Crystal record: BaRaCaTeO6 (F-43m)

This crystal was derived from Ra2CaTeO6 (Fm-3m; itself a constructed crystal) by replacing 50% of the Ra by Ba in an ordered pattern.

Structure relaxed by r2SCAN in our DFT code. Also run on that structure: the hybrid HSE06 (our DFT code). Relaxed separately: PBEsol (our DFT code) and the machine-learned potential PET-MAD-S 1.6.

Computing times, on virtual CPUs of a shared AMD EPYC server
Method | k-points | One run
r2SCAN (our DFT code) | 5×5×5 | 27 s on 1 CPU
PBEsol (our DFT code) | 5×5×5 | 40 s on 1 CPU
r2SCAN+D3(BJ)-ATM (our DFT code) | 5×5×5 | 14 s on 1 CPU
HSEsol (our DFT code) | 3×3×3 | 53 s on 1 CPU
HSE06 (our DFT code) | 3×3×3 | 53 s on 1 CPU
HSE06+BSE (VASP) | 5×5×5 | not given
PET-MAD-S 1.6 | n/a | under 1 s on 1 CPU
One run is the wall time to compute the 10-atom cell from scratch, at fixed geometry with those k-points, plus any analysis of its bands, orbitals and charges, which differs between methods. The time of a method with +BSE in its name includes its semilocal bands and screening, but not the run whose gap it borrows.

Spin-orbit coupling is left out of the properties listed below, though the crystal holds Ra and Te.

The crystal is cubic (F-43m). Its primitive cell in extended XYZ format, in Å:
10
Lattice="0 4.2322 4.2322 4.2322 0 4.2322 4.2322 4.2322 0" pbc="T T T"
O 2.296 4.232 4.232
O 6.168 4.232 4.232
O 4.232 2.296 4.232
O 4.232 6.168 4.232
O 4.232 4.232 2.296
O 4.232 4.232 6.168
Ca 0 0 0
Te 4.232 4.232 4.232
Ba 2.116 2.116 2.116
Ra 6.348 6.348 6.348

Ca has 6 O at 2.30 Å; Te has 6 O at 1.94 Å.

At 0 K, r2SCAN finds no imaginary vibration at the zone centre.

Property | Method and value
Band gap (eV) | r2SCAN gives 4.00, HSE06 gives 5.04, PBEsol gives 3.24
Formation energy (eV/atom) | r2SCAN gives −2.595, PBEsol gives −2.443
Volume per atom (Å³) | r2SCAN gives 15.16, PBEsol gives 14.92, PET-MAD-S 1.6 gives 15.18
Mean static permittivity | r2SCAN gives 16.3, PBEsol gives 18.9
Bulk modulus (GPa) | PBEsol gives 114, PET-MAD-S 1.6 gives 103
Harmonic-mean electron mass (m_e) | r2SCAN gives 0.448, PBEsol gives 0.430
Mean electronic permittivity | r2SCAN gives 3.71, PBEsol gives 4.07

In r2SCAN the gap is direct; the valence edge is mainly O p. Excitons were added by the Bethe-Salpeter equation (HSE06+BSE, in VASP), on PBEsol bands moved rigidly to the gap of HSE06. In tests, such excitons' binding energies lay up to 35% above those of published calculations. The ions are held still. In a polar crystal their screening weakens the real binding, at times severalfold if it is well under 1 eV. The equation's k-mesh and limited bands can put its refractive index 5% off, or 10% near the absorption edge. HSE06's gap is often 1 to 3 eV too narrow in a wide-gap crystal, and about 1 eV in a thin film, which puts the excitons too low by as much, and an index up to 15% too high. In HSE06+BSE, the lowest direct exciton's binding energy is 0.66 eV and the mean refractive index at 589 nm is 2.03. The binding energy counts from the smallest direct gap, and that exciton is dark or weak.